Relaxed surfaces of InVO4 (I41/a)

Miller indices refer to the conventional cell with roughly a = 4.9 Å, c = 11.0 Å. A slab's termination, or an adsorbate's site, needn't be the most stable one. Unless it was free, the lattice is the bulk crystal's, which may come from another functional.

A (001) slab (4 In, 16 O and 4 V atoms), relaxed in PBEsol with the first 8 atoms held:
24
Lattice="4.8961 0 0 0 4.8961 0 0 0 24.5144" pbc="T T F"
In 2.448 1.224 10.893
V 0 3.672 10.893
O 0.787 0.035 11.779
O 4.109 2.413 11.779
O 3.235 0.035 12.735
O 1.661 2.413 12.735
In 0 1.224 13.621
V 2.448 3.672 13.621
O 3.969 0.07 7.248
O 0.927 2.378 7.248
V 0 1.224 8.098
In 2.448 3.672 8.269
O 1.231 0.347 8.997
O 3.665 2.101 8.997
O 1.265 2.839 10.044
O 3.631 4.505 10.044
O 3.713 2.839 14.47
O 1.183 4.505 14.47
O 3.68 0.347 15.517
O 1.217 2.101 15.517
In 0 3.672 16.245
V 2.448 1.224 16.416
O 1.521 0.07 17.267
O 3.375 2.378 17.267
